Relaxed structures from a DFT study of these cases:
- an O vacancy with added 2 H near the interface of amorphous Al2O3 on β-Ga2O3(-201)
- an O vacancy near the interface of amorphous Al2O3 on β-Ga2O3(-201)

They can include metastable forms and reference structures, such as a clean host or a free molecule. Learned potentials proposed many of the starting structures, and made any amorphous part.

A periodic cell (Al48Ga60H2O161, charge +2), relaxed in r2SCAN:
271
Lattice="10.5862 0 0 0.3246 10.5813 0 0 0 25.3893" pbc="T T T"
Al 0.463 9.938 0.023
Ga 5.977 8.68 0.122
Ga 3.679 6.666 0.206
Ga 9.882 2.264 0.336
Ga 7.834 0.142 0.414
Ga 1.688 4.242 0.429
O 3.373 4.866 0.83
O 5.445 6.95 0.803
O 0.981 2.686 1.104
O 6.213 4.019 1.141
O 0.39 5.517 1.085
O 7.599 9.086 1.061
O 4.767 9.945 1.105
O 9.593 0.475 1.191
O 3.876 1.911 1.223
O 8.389 6.145 1.16
O 6.656 1.426 1.272
O 2.616 7.687 1.302
O 10.489 8.496 1.325
O 1.85 10.43 1.321
O 8.837 3.378 1.439
Ga 6.466 5.885 2.007
Ga 4.343 3.764 2.061
Ga 2.086 1.603 2.212
Ga 1.04 7.185 2.243
Ga 8.694 8.024 2.181
Ga 3.224 9.277 2.151
Ga 5.084 0.787 2.384
Ga 7.272 2.904 2.457
Ga 9.399 4.949 2.46
Ga 10.846 10.109 2.621
O 4.947 5.306 3.138
O 2.776 3.204 3.175
O 7.132 7.359 3.178
O 3.33 0.385 3.277
O 5.495 2.535 3.299
O 7.665 4.661 3.325
O 9.896 6.718 3.262
O 4.28 8.206 3.444
O 1.483 8.84 3.428
O 0.637 1.065 3.514
O 2.062 6.041 3.453
O 9.273 9.445 3.489
O 6.447 10.27 3.534
O 8.302 1.787 3.633
O 10.513 3.942 3.606
Ga 3.785 6.502 3.938
Ga 5.991 8.538 4.005
Ga 7.794 0.103 4.144
Ga 10.005 2.264 4.108
Ga 1.666 4.355 4.059
Ga 3.228 0.531 5.109
Ga 5.325 2.703 5.125
Ga 7.53 4.861 5.145
Ga 9.748 6.899 5.116
Ga 1.365 8.987 5.252
O 4.9 1.013 5.716
O 7.014 3.177 5.687
O 9.237 5.232 5.733
O 0.814 7.329 5.783
O 3.036 9.494 5.788
O 2.118 1.776 5.897
O 4.209 3.895 5.922
O 1.47 4.511 5.939
O 6.386 6.024 5.928
O 3.646 6.646 5.869
O 5.854 8.755 5.907
O 7.706 0.298 6.009
O 9.86 2.345 6.006
O 8.591 8.064 5.956
O 10.785 10.201 6.081
Ga 8.067 2.155 6.83
Ga 0.638 1.181 6.87
Ga 4.841 5.43 6.922
Ga 1.893 6.266 6.949
Ga 4.085 8.382 6.937
Ga 6.229 10.492 6.935
Ga 2.687 3.311 6.953
Ga 10.283 4.177 6.973
Ga 7.034 7.509 6.97
Ga 9.209 9.555 6.982
O 6.556 1.483 7.976
O 0.892 2.884 7.963
O 8.71 3.575 7.976
O 3.098 5.047 7.978
O 0.351 5.665 8.021
O 5.269 7.155 7.975
O 2.519 7.81 7.968
O 7.437 9.246 8.012
O 4.71 9.926 7.989
O 1.504 0.12 8.227
O 3.701 2.214 8.179
O 5.89 4.358 8.177
O 8.079 6.442 8.226
O 8.952 0.72 8.252
O 10.24 8.555 8.268
H 7.953 0.808 8.372
Ga 5.375 2.695 8.723
Ga 3.225 0.533 8.761
Ga 7.574 4.775 8.794
Ga 9.778 6.854 8.801
Ga 1.372 8.99 8.77
Ga 0.772 3.046 9.822
Ga 2.968 5.165 9.844
Ga 5.168 7.261 9.837
Ga 7.364 9.324 9.88
Ga 9.259 0.838 10.124
O 0.369 1.346 10.416
O 2.47 3.476 10.371
O 4.663 5.597 10.415
O 6.865 7.659 10.435
O 9.025 9.745 10.543
O 3.162 0.649 10.629
O 5.255 2.813 10.591
O 10.19 4.201 10.633
O 4.033 8.457 10.634
O 1.278 9.094 10.637
O 7.46 4.853 10.67
O 1.823 6.343 10.664
O 9.672 6.959 10.674
O 6.274 10.573 10.699
O 8.039 2.022 10.792
Ga 1.405 0.262 11.649
Ga 6.363 1.643 11.588
Ga 3.492 2.441 11.641
Ga 8.66 3.657 11.716
Ga 5.675 4.569 11.701
Ga 0.268 5.73 11.678
Ga 7.895 6.604 11.713
Ga 2.477 7.865 11.665
Ga 10.128 8.665 11.701
Ga 4.671 9.981 11.651
O 2.001 1.806 12.646
O 4.116 3.963 12.636
O 10.703 10.284 12.6
O 4.782 1.183 12.704
O 6.899 3.264 12.739
O 6.326 6.065 12.705
O 8.556 8.127 12.701
O 2.898 9.611 12.678
O 9.71 2.524 12.848
O 1.302 4.656 12.84
O 9.113 5.382 12.769
O 0.708 7.526 12.803
O 5.744 8.918 12.844
O 3.482 6.843 12.941
H 7.691 0.257 12.974
Ga 9.26 0.849 13.419
Ga 0.822 2.987 13.411
Ga 2.963 5.153 13.466
Ga 5.17 7.279 13.483
Ga 7.426 9.282 13.483
Al 4.677 1.196 14.531
Al 2.791 9.727 14.461
Al 6.892 3.365 14.558
Al 9.138 5.495 14.608
Al 0.571 7.634 14.636
O 6.341 1.702 14.926
O 4.458 10.137 14.921
O 1.288 0.257 15.127
O 8.556 3.867 15.05
O 0.191 5.961 15.109
O 9.066 0.955 15.207
O 0.737 2.919 15.23
O 5.67 4.513 15.209
O 2.171 8.233 15.18
O 3.538 2.301 15.348
O 2.882 5.043 15.265
O 8.006 6.678 15.311
O 5.339 7.37 15.319
O 7.273 9.496 15.277
O 9.979 8.753 15.41
Al 6.434 6.06 15.933
Al 1.855 1.713 16.016
Al 4.06 3.89 16.11
Al 7.291 0.682 16.16
Al 9.639 2.753 16.238
Al 5.55 9.049 16.188
Al 10.486 10.344 16.219
Al 1.359 5.15 16.46
Al 8.461 8.281 16.464
O 5.626 0.149 17.036
O 7.946 2.287 17.021
Al 2.339 8.309 17.002
O 0.094 1.379 17.127
O 10.471 4.177 17.194
O 1.49 6.779 17.34
O 6.745 8.089 17.348
O 3.95 9.058 17.259
O 8.714 10.208 17.264
O 2.648 4.161 17.427
O 6.935 5.241 17.399
O 2.599 1.041 17.547
O 1.041 9.473 17.456
O 5.092 3.503 17.664
O 9.306 7.175 17.713
Al 4.087 0.15 17.926
Al 6.969 3.395 18.102
Al 1.072 0.444 18.305
Al 8.214 5.92 18.382
Al 3.808 4.102 18.73
Al 0.325 7.395 18.709
Al 7.789 0.503 18.87
Al 10.216 4.084 18.934
O 8.462 4.227 18.991
Al 6.62 8.246 19.133
O 6.629 1.888 19.159
O 10.698 5.727 19.563
O 2.102 7.893 19.603
O 4.371 0.429 19.668
O 4.17 5.551 19.659
O 7.479 6.782 19.732
O 4.916 8.325 19.716
O 7.539 9.604 19.733
O 9.15 0.667 19.909
O 0.471 2.846 19.854
O 10.3 8.567 19.928
O 1.172 0.156 19.966
O 3.487 2.918 19.999
Al 3.601 7.161 20.121
Al 5.215 2.049 20.278
Al 1.943 3.05 20.824
Al 4.411 9.699 20.801
Al 10.536 1.256 20.919
Al 1.233 9.087 20.854
Al 9.063 9.576 20.888
O 5.816 3.705 20.955
Al 5.03 5.285 21.336
Al 0.328 5.804 21.314
Al 7.986 6.475 21.409
O 1.664 4.641 21.672
O 9.245 5.221 21.847
O 4.082 6.843 21.806
O 2.911 9.404 21.768
O 8.648 8.012 21.934
O 10.605 10.218 21.936
O 5.404 1.458 21.973
O 1.572 1.806 21.959
O 0.914 7.311 21.998
O 6.405 6.223 22.085
O 5.536 9.301 22.096
O 9.5 2.194 22.245
O 8.146 10.525 22.333
Al 6.16 0.052 22.749
Al 5.609 3.122 22.75
O 4.29 4.389 22.758
Al 5.48 7.623 22.831
Al 8.895 3.721 22.899
Al 9.262 0.634 23.219
Al 2.652 4.747 23.168
O 7.194 3.693 23.481
Al 3.102 9.394 23.556
Al 1.739 1.708 23.68
Al 0.98 7.361 23.731
Al 8.624 8.286 23.678
O 6.917 7.952 24.003
O 3.052 0.515 24.1
O 2.063 3.394 24.156
O 2.184 6.114 24.225
O 9.869 7.038 24.243
O 4.261 8.136 24.198
O 1.526 8.94 24.272
O 0.239 1.021 24.371
O 5.269 2.411 24.4
O 9.749 4.13 24.426
O 9.409 9.722 24.421
O 6.202 10.491 24.509
O 8.259 1.673 24.687
Al 4.484 0.969 25.127
Al 6.816 2.88 25.124
Al 9.58 5.657 25.292

A periodic cell (Al48Ga60H2O161, charge +2), relaxed in r2SCAN:
271
Lattice="10.5862 0 0 0.3246 10.5813 0 0 0 25.3893" pbc="T T T"
Al 0.452 9.936 0.027
Ga 5.961 8.675 0.125
Ga 3.666 6.658 0.209
Ga 9.87 2.259 0.345
Ga 7.82 0.135 0.422
Ga 1.676 4.238 0.434
O 3.362 4.857 0.837
O 5.432 6.941 0.803
O 0.972 2.68 1.105
O 0.381 5.515 1.089
O 7.584 9.078 1.066
O 4.755 9.944 1.118
O 9.58 0.467 1.194
O 3.872 1.907 1.242
O 6.2 4.01 1.164
O 8.372 6.123 1.174
O 6.643 1.417 1.288
O 2.601 7.682 1.298
O 10.47 8.489 1.329
O 1.84 10.425 1.322
O 8.817 3.37 1.444
Ga 6.447 5.873 2.011
Ga 4.329 3.755 2.076
Ga 2.072 1.597 2.222
Ga 1.024 7.177 2.238
Ga 8.681 8.017 2.187
Ga 3.203 9.272 2.155
Ga 5.067 0.78 2.407
Ga 7.263 2.885 2.476
Ga 9.37 4.94 2.481
Ga 10.829 10.104 2.628
O 4.932 5.298 3.14
O 2.764 3.197 3.185
O 7.119 7.342 3.171
O 3.314 0.383 3.302
O 5.497 2.518 3.338
O 9.876 6.711 3.273
O 7.655 4.617 3.375
O 2.049 6.038 3.446
O 4.267 8.196 3.435
O 1.474 8.829 3.418
O 0.627 1.062 3.503
O 9.251 9.44 3.491
O 10.503 3.938 3.6
O 6.432 10.263 3.557
O 8.3 1.775 3.651
Ga 3.769 6.495 3.927
Ga 5.979 8.523 3.982
Ga 10.007 2.259 4.123
Ga 1.65 4.355 4.052
Ga 7.784 0.099 4.164
Ga 3.173 0.528 5.139
Ga 9.728 6.894 5.13
Ga 5.351 2.657 5.17
Ga 7.542 4.76 5.207
Ga 1.354 8.967 5.244
O 4.864 0.985 5.768
O 7.026 3.086 5.825
O 9.233 5.224 5.763
O 0.811 7.303 5.777
O 3.034 9.454 5.781
O 4.21 3.846 5.947
O 1.469 4.503 5.932
O 6.396 5.971 5.933
O 3.642 6.623 5.859
O 5.851 8.701 5.891
O 7.634 0.295 6.037
O 2.041 1.722 5.953
O 9.865 2.388 5.993
O 8.589 8.07 5.98
O 10.764 10.175 6.015
Ga 2.637 3.271 6.933
Ga 4.824 5.417 6.897
Ga 1.882 6.241 6.944
Ga 4.064 8.348 6.936
Ga 6.206 10.386 6.87
Ga 0.509 1.137 6.978
Ga 8.169 2.045 6.95
Ga 10.28 4.16 6.982
Ga 7.043 7.469 6.957
Ga 9.218 9.589 7.014
O 9.254 0.786 8.04
O 0.889 2.899 7.985
O 8.718 3.56 8.028
O 3.098 5.029 7.978
O 0.351 5.652 8.028
O 5.274 7.148 7.965
O 2.521 7.77 7.98
O 7.441 9.275 8.023
O 4.714 9.894 7.985
O 6.462 1.507 8.131
O 1.521 0.071 8.236
O 3.651 2.2 8.182
O 5.882 4.391 8.185
O 8.075 6.436 8.237
O 10.248 8.538 8.265
Ga 3.227 0.501 8.754
Ga 5.221 2.833 8.774
Ga 7.578 4.766 8.805
Ga 9.781 6.843 8.798
Ga 1.377 8.957 8.776
H 6.718 1.063 8.956
Ga 0.779 3.055 9.838
Ga 2.949 5.189 9.838
Ga 5.163 7.264 9.825
Ga 9.248 0.875 9.901
Ga 7.395 9.3 9.892
O 0.336 1.362 10.421
O 2.48 3.493 10.384
O 4.652 5.602 10.418
O 6.859 7.653 10.437
O 9.054 9.797 10.483
O 5.968 0.022 10.646
O 3.165 0.658 10.623
O 5.241 2.831 10.622
O 10.197 4.223 10.639
O 4.033 8.466 10.624
O 1.275 9.097 10.641
O 8.028 2.024 10.703
O 7.451 4.856 10.677
O 1.813 6.362 10.666
O 9.664 6.975 10.669
Ga 1.381 0.275 11.632
Ga 6.383 1.653 11.602
Ga 4.666 9.998 11.634
Ga 3.486 2.452 11.661
Ga 8.666 3.648 11.68
Ga 5.667 4.586 11.717
Ga 0.262 5.755 11.693
Ga 7.9 6.609 11.716
Ga 2.474 7.88 11.67
Ga 10.129 8.697 11.674
O 1.989 1.811 12.641
O 10.714 10.273 12.623
O 4.789 1.181 12.697
O 6.913 3.251 12.728
O 4.119 3.971 12.66
O 6.327 6.076 12.712
O 8.547 8.168 12.663
O 2.895 9.622 12.668
O 9.699 2.532 12.833
O 1.302 4.665 12.841
O 9.11 5.399 12.769
O 0.695 7.531 12.798
O 5.746 8.937 12.82
H 7.678 0.282 12.946
O 3.482 6.853 12.938
Ga 9.259 0.853 13.396
Ga 0.81 2.997 13.405
Ga 2.959 5.167 13.474
Ga 5.169 7.3 13.474
Ga 7.422 9.301 13.479
Al 4.675 1.197 14.53
Al 2.783 9.735 14.451
Al 6.898 3.365 14.555
Al 9.138 5.503 14.606
Al 0.563 7.644 14.629
O 6.339 1.705 14.918
O 4.453 10.138 14.911
O 8.558 3.875 15.044
O 1.286 0.264 15.127
O 0.19 5.969 15.109
O 9.061 0.957 15.189
O 0.732 2.925 15.223
O 5.674 4.514 15.202
O 2.163 8.241 15.172
O 3.535 2.305 15.344
O 2.884 5.055 15.272
O 8.005 6.688 15.304
O 5.34 7.38 15.31
O 7.268 9.506 15.27
O 9.973 8.759 15.408
Al 6.434 6.065 15.923
Al 1.851 1.721 16.015
Al 4.06 3.894 16.108
Al 7.289 0.689 16.154
Al 9.637 2.762 16.233
Al 5.543 9.056 16.186
Al 10.486 10.353 16.207
Al 1.357 5.158 16.462
Al 8.459 8.288 16.466
O 5.616 0.158 17.029
O 7.94 2.297 17.008
Al 2.331 8.318 16.994
O 0.087 1.386 17.122
O 10.469 4.183 17.192
O 1.488 6.786 17.342
O 6.74 8.098 17.346
O 3.944 9.063 17.255
O 8.707 10.216 17.26
O 2.643 4.16 17.425
O 6.932 5.249 17.392
O 2.592 1.048 17.548
O 1.035 9.482 17.452
O 5.088 3.511 17.661
O 9.302 7.18 17.713
Al 4.081 0.156 17.926
Al 6.965 3.399 18.096
Al 1.062 0.45 18.304
Al 8.21 5.924 18.38
Al 3.802 4.102 18.73
Al 0.322 7.398 18.714
Al 7.782 0.502 18.871
Al 10.211 4.085 18.933
O 8.456 4.229 18.985
Al 6.611 8.246 19.133
O 6.623 1.891 19.154
O 10.691 5.728 19.565
O 2.092 7.893 19.611
O 4.368 0.429 19.669
O 4.162 5.549 19.662
O 7.472 6.783 19.731
O 4.907 8.324 19.716
O 7.532 9.604 19.733
O 9.142 0.668 19.911
O 0.465 2.847 19.854
O 10.292 8.569 19.931
O 1.163 0.158 19.966
O 3.482 2.917 19.999
Al 3.593 7.16 20.125
Al 5.213 2.05 20.282
Al 1.937 3.048 20.825
Al 4.404 9.699 20.803
Al 10.527 1.256 20.923
Al 1.225 9.089 20.857
Al 9.054 9.575 20.893
O 5.81 3.703 20.962
Al 5.022 5.282 21.341
Al 0.319 5.801 21.317
Al 7.978 6.474 21.409
O 1.657 4.639 21.673
O 9.236 5.219 21.849
O 4.074 6.842 21.809
O 2.904 9.406 21.772
O 8.639 8.01 21.937
O 10.596 10.219 21.938
O 5.396 1.457 21.979
O 1.563 1.806 21.962
O 0.902 7.307 22.004
O 6.397 6.222 22.085
O 5.53 9.299 22.096
O 9.49 2.193 22.25
O 8.137 10.526 22.335
Al 6.15 0.05 22.756
Al 5.601 3.12 22.76
O 4.282 4.387 22.764
Al 5.472 7.623 22.834
Al 8.885 3.72 22.906
Al 9.251 0.632 23.224
Al 2.643 4.744 23.172
O 7.185 3.692 23.493
Al 3.091 9.394 23.562
Al 1.728 1.706 23.685
Al 0.968 7.357 23.738
Al 8.615 8.279 23.684
O 6.907 7.948 24.006
O 3.043 0.514 24.11
O 2.053 3.393 24.159
O 2.177 6.111 24.228
O 4.253 8.139 24.201
O 9.856 7.029 24.252
O 1.514 8.937 24.275
O 0.227 1.018 24.374
O 5.261 2.408 24.413
O 9.74 4.124 24.433
O 9.397 9.717 24.423
O 6.19 10.486 24.516
O 8.245 1.667 24.695
Al 4.476 0.965 25.141
Al 6.809 2.876 25.138
Al 9.569 5.647 25.304

A periodic cell (Al48Ga60H2O161, charge +4), relaxed in r2SCAN:
271
Lattice="10.5862 0 0 0.3246 10.5813 0 0 0 25.3893" pbc="T T T"
Al 0.444 9.928 0.03
Ga 5.96 8.672 0.133
Ga 3.667 6.65 0.204
Ga 9.873 2.248 0.349
Ga 7.817 0.131 0.423
Ga 1.675 4.228 0.436
O 3.361 4.852 0.827
O 5.43 6.939 0.799
O 0.972 2.673 1.108
O 0.38 5.506 1.087
O 7.584 9.072 1.063
O 4.752 9.938 1.11
O 9.577 0.461 1.192
O 3.872 1.901 1.235
O 6.204 4.005 1.154
O 8.373 6.122 1.172
O 6.645 1.416 1.274
O 2.605 7.674 1.293
O 10.47 8.48 1.324
O 1.836 10.42 1.321
O 8.823 3.364 1.438
Ga 6.454 5.871 2
Ga 4.335 3.748 2.06
Ga 3.205 9.266 2.144
Ga 2.072 1.589 2.221
Ga 1.026 7.167 2.221
Ga 8.682 8.012 2.186
Ga 5.069 0.776 2.393
Ga 7.267 2.882 2.463
Ga 9.38 4.929 2.468
Ga 10.833 10.1 2.629
O 4.942 5.287 3.127
O 2.773 3.188 3.177
O 7.121 7.339 3.172
O 3.317 0.375 3.294
O 5.505 2.51 3.325
O 9.887 6.694 3.27
O 7.666 4.612 3.366
O 2.049 6.035 3.448
O 4.269 8.199 3.441
O 1.486 8.818 3.407
O 0.625 1.059 3.51
O 9.257 9.431 3.486
O 6.431 10.266 3.549
O 8.295 1.776 3.649
O 10.498 3.936 3.616
Ga 3.779 6.488 3.894
Ga 1.655 4.343 4.029
Ga 5.984 8.527 3.978
Ga 7.786 0.094 4.14
Ga 9.999 2.253 4.126
Ga 3.201 0.511 5.124
Ga 9.765 6.848 5.114
Ga 5.381 2.632 5.151
Ga 7.563 4.739 5.189
Ga 1.398 8.935 5.222
O 4.877 0.975 5.776
O 7.042 3.082 5.832
O 9.24 5.202 5.803
O 3.672 6.609 5.84
O 0.83 7.289 5.798
O 3.058 9.45 5.805
O 1.49 4.477 5.918
O 6.428 5.953 5.934
O 5.879 8.719 5.902
O 7.68 0.259 6.021
O 2.065 1.696 5.957
O 9.85 2.371 6.011
O 4.245 3.816 5.951
O 8.631 8.031 5.959
O 10.811 10.141 5.995
Ga 0.521 1.114 6.938
Ga 2.667 3.248 6.906
Ga 4.851 5.396 6.866
Ga 1.925 6.209 6.903
Ga 7.07 7.471 6.909
Ga 4.123 8.341 6.903
Ga 9.26 9.555 6.942
Ga 6.259 10.453 6.932
Ga 8.111 1.991 6.991
Ga 10.296 4.109 6.964
O 3.125 5.016 7.942
O 5.312 7.143 7.947
O 9.326 0.737 8.017
O 0.905 2.878 7.972
O 0.392 5.599 8.032
O 2.583 7.733 7.981
O 7.505 9.22 7.998
O 4.767 9.881 8.04
O 6.529 1.414 8.133
O 8.707 3.491 8.122
O 1.527 0.06 8.248
O 3.657 2.208 8.214
O 5.877 4.396 8.211
O 8.102 6.451 8.244
O 10.265 8.539 8.285
Ga 5.338 2.725 8.621
Ga 3.234 0.495 8.716
Ga 9.834 6.815 8.745
Ga 1.424 8.917 8.725
Ga 7.58 4.792 8.76
H 5.866 0.42 9.716
Ga 9.434 0.729 9.83
H 7.885 2.44 9.765
Ga 0.809 3.069 9.798
Ga 2.979 5.205 9.77
Ga 5.194 7.293 9.777
Ga 7.577 9.176 9.815
O 0.42 1.369 10.423
O 2.495 3.531 10.372
O 4.659 5.645 10.399
O 6.891 7.636 10.438
O 6.081 0.004 10.582
O 3.267 0.641 10.62
O 8.136 2.007 10.606
O 5.32 2.796 10.564
O 1.852 6.38 10.627
O 9.707 6.953 10.638
O 1.344 9.086 10.609
O 9.103 9.794 10.563
O 10.252 4.191 10.693
O 7.493 4.796 10.675
O 4.127 8.466 10.695
Ga 1.497 0.263 11.554
Ga 3.523 2.462 11.551
Ga 5.694 4.617 11.605
Ga 0.33 5.775 11.649
Ga 7.951 6.555 11.631
Ga 2.51 7.871 11.637
Ga 6.383 1.723 11.668
Ga 10.201 8.677 11.688
Ga 8.798 3.655 11.818
Ga 4.718 9.934 11.772
O 2.083 1.831 12.616
O 4.208 3.937 12.612
O 8.624 8.095 12.617
O 10.842 10.245 12.566
O 4.89 1.091 12.688
O 7.064 3.156 12.729
O 6.356 6.048 12.681
O 2.962 9.614 12.671
O 1.386 4.745 12.827
O 9.156 5.367 12.751
O 0.727 7.537 12.82
O 9.859 2.455 12.886
O 3.473 6.85 12.935
O 5.905 8.871 12.909
Ga 0.945 3.092 13.357
Ga 5.149 7.271 13.416
Ga 3.059 5.143 13.459
Ga 10.112 0.85 13.81
Ga 7.511 8.518 13.916
Al 2.757 9.766 14.433
Al 4.678 1.187 14.531
Al 6.934 3.338 14.565
Al 9.142 5.531 14.558
Al 0.535 7.685 14.673
O 1.212 0.417 14.912
O 6.33 1.702 14.899
O 4.407 10.155 14.922
O 8.569 3.925 15.033
O 7.899 6.78 15.04
O 5.679 4.497 15.148
O 10.742 6.006 15.119
O 9.038 0.926 15.237
O 0.733 2.979 15.193
O 2.109 8.335 15.216
O 3.535 2.324 15.313
O 2.908 5.074 15.255
O 5.343 7.399 15.284
O 7.266 9.504 15.383
O 9.907 8.79 15.486
Al 6.406 6.046 15.84
Al 1.845 1.79 15.997
Al 4.06 3.905 16.1
Al 7.238 0.73 16.163
Al 5.5 9.07 16.226
Al 9.617 2.836 16.253
Al 10.318 10.37 16.416
Al 1.348 5.18 16.463
Al 8.412 8.448 16.7
O 5.579 0.2 17.015
O 7.901 2.35 16.953
O 0.072 1.434 17.111
Al 2.297 8.359 17.057
O 10.456 4.213 17.2
O 6.991 5.294 17.291
O 1.445 6.814 17.33
O 3.921 9.09 17.271
O 8.666 10.259 17.348
O 2.626 4.156 17.398
O 6.703 8.141 17.413
O 1.023 9.576 17.448
O 2.577 1.07 17.494
O 5.089 3.583 17.645
O 9.264 7.207 17.727
Al 4.06 0.184 17.937
Al 6.946 3.421 18.085
Al 1.066 0.541 18.328
Al 8.181 5.941 18.393
Al 3.778 4.133 18.725
Al 0.314 7.378 18.76
Al 10.186 4.091 18.948
Al 7.72 0.526 18.983
O 8.423 4.237 18.965
O 6.585 1.915 19.134
Al 6.556 8.244 19.208
O 10.659 5.729 19.576
O 2.064 7.909 19.566
O 4.342 0.449 19.668
O 4.127 5.576 19.652
O 7.435 6.774 19.747
O 4.855 8.348 19.73
O 0.462 2.841 19.827
O 7.501 9.603 19.772
O 9.135 0.686 19.919
O 10.27 8.584 19.92
O 1.16 0.171 19.968
O 3.455 2.927 19.967
Al 3.552 7.177 20.147
Al 5.178 2.079 20.29
Al 1.922 3.056 20.827
Al 4.376 9.727 20.823
Al 10.518 1.26 20.949
O 5.783 3.719 20.941
Al 1.203 9.103 20.867
Al 9.044 9.565 20.933
Al 4.992 5.292 21.345
Al 0.292 5.796 21.341
Al 7.953 6.465 21.435
O 1.636 4.64 21.669
O 9.212 5.209 21.845
O 4.045 6.844 21.815
O 2.878 9.402 21.768
O 8.628 8.002 21.945
O 10.586 10.214 21.936
O 5.387 1.462 21.965
O 1.55 1.809 21.957
O 0.891 7.315 21.987
O 6.365 6.227 22.09
O 5.514 9.306 22.094
O 9.483 2.191 22.247
O 8.128 10.534 22.328
O 4.257 4.376 22.748
Al 6.141 0.054 22.759
Al 5.586 3.123 22.763
Al 5.451 7.63 22.847
Al 8.873 3.711 22.916
Al 9.234 0.638 23.243
Al 2.625 4.74 23.176
O 7.171 3.688 23.482
Al 3.077 9.39 23.569
Al 1.72 1.703 23.686
Al 0.961 7.357 23.732
Al 8.604 8.268 23.702
O 6.894 7.948 24.003
O 3.036 0.512 24.098
O 2.039 3.388 24.156
O 2.165 6.112 24.218
O 9.851 7.02 24.241
O 4.239 8.137 24.199
O 1.501 8.936 24.27
O 0.219 1.013 24.37
O 5.251 2.404 24.404
O 9.735 4.122 24.427
O 9.388 9.713 24.419
O 6.185 10.485 24.513
O 8.244 1.663 24.684
Al 4.468 0.96 25.135
Al 6.801 2.866 25.133
Al 9.567 5.642 25.301
